Relaxed structures: MgBiO3

In MgBiO3, every Bi atom was replaced by P, As or Sb. Each began in the structure of MgBiO3, and the atoms and the lattice relaxed within its symmetry.

MgPO3 (R-3), unstable to distortion according to a learned potential, relaxed in PBEsol (our DFT code):
{"group": "R-3", "cell": {"a": 5.091, "c": 12.541}, "sites": [["Mg", "6c", 0, 0, 0.2194], ["O", "18f", 0.0285, 0.7405, 0.0813], ["P", "3a", 0, 0, 0], ["P", "3b", 0, 0, 0.5]]}

MgPO3 (R-3), unstable to distortion according to a learned potential, relaxed in r2SCAN+D4 (our DFT code):
{"group": "R-3", "cell": {"a": 5.079, "c": 12.526}, "sites": [["Mg", "6c", 0, 0, 0.218], ["O", "18f", 0.0249, 0.286, 0.081], ["P", "3a", 0, 0, 0], ["P", "3b", 0, 0, 0.5]]}

MgPO3 (R-3), unstable to distortion according to a learned potential, relaxed in LDA (CP2K):
{"group": "R-3", "cell": {"a": 5.069, "c": 12.4}, "sites": [["Mg", "6c", 0, 0, 0.2241], ["O", "18f", 0.0312, 0.289, 0.0814], ["P", "3a", 0, 0, 0], ["P", "3b", 0, 0, 0.5]]}

MgAsO3 (R-3), unstable to distortion according to a learned potential, relaxed in PBEsol (our DFT code):
{"group": "R-3", "cell": {"a": 5.25, "c": 13.271}, "sites": [["As", "3a", 0, 0, 0], ["As", "3b", 0, 0, 0.5], ["Mg", "6c", 0, 0, 0.2111], ["O", "18f", 0.0159, 0.7259, 0.0847]]}

MgAsO3 (R-3), unstable to distortion according to a learned potential, relaxed in r2SCAN+D4 (our DFT code):
{"group": "R-3", "cell": {"a": 5.23, "c": 13.217}, "sites": [["As", "3a", 0, 0, 0], ["As", "3b", 0, 0, 0.5], ["Mg", "6c", 0, 0, 0.2107], ["O", "18f", 0.0133, 0.725, 0.0841]]}

MgAsO3 (R-3), unstable to distortion according to a learned potential, relaxed in LDA (CP2K):
{"group": "R-3", "cell": {"a": 5.241, "c": 13.126}, "sites": [["As", "3a", 0, 0, 0], ["As", "3b", 0, 0, 0.5], ["Mg", "6c", 0, 0, 0.215], ["O", "18f", 0.0183, 0.291, 0.0851]]}

MgSbO3 (R-3), relaxed in PBEsol (our DFT code):
{"group": "R-3", "cell": {"a": 5.467, "c": 14.346}, "sites": [["Mg", "6c", 0, 0, 0.2037], ["O", "18f", 0.0064, 0.2899, 0.9121], ["Sb", "3a", 0, 0, 0], ["Sb", "3b", 0, 0, 0.5]]}

MgSbO3 (R-3), relaxed in LDA (CP2K):
{"group": "R-3", "cell": {"a": 5.469, "c": 14.29}, "sites": [["Mg", "6c", 0, 0, 0.2059], ["O", "18f", 0.006, 0.7167, 0.9111], ["Sb", "3a", 0, 0, 0], ["Sb", "3b", 0, 0, 0.5]]}

MgSbO3 (R-3), held on the lattice of MgBiO3, relaxed in r2SCAN (our DFT code):
{"group": "R-3", "cell": {"a": 5.568, "c": 15.048}, "sites": [["Mg", "6c", 0, 0, 0.2], ["O", "18f", 0.007, 0.2852, 0.9118], ["Sb", "3a", 0, 0, 0], ["Sb", "3b", 0, 0, 0.5]]}

MgSbO3 (R-3), held on the lattice of MgBiO3, relaxed in PBEsol (our DFT code):
{"group": "R-3", "cell": {"a": 5.571, "c": 15.108}, "sites": [["Mg", "6c", 0, 0, 0.1993], ["O", "18f", 0.0043, 0.2846, 0.911], ["Sb", "3a", 0, 0, 0], ["Sb", "3b", 0, 0, 0.5]]}

MgSbO3 (R-3), held on the lattice of MgBiO3, relaxed in LDA (CP2K):
{"group": "R-3", "cell": {"a": 5.568, "c": 15.038}, "sites": [["Mg", "6c", 0, 0, 0.2004], ["O", "18f", 0.0044, 0.2843, 0.9096], ["Sb", "3a", 0, 0, 0], ["Sb", "3b", 0, 0, 0.5]]}
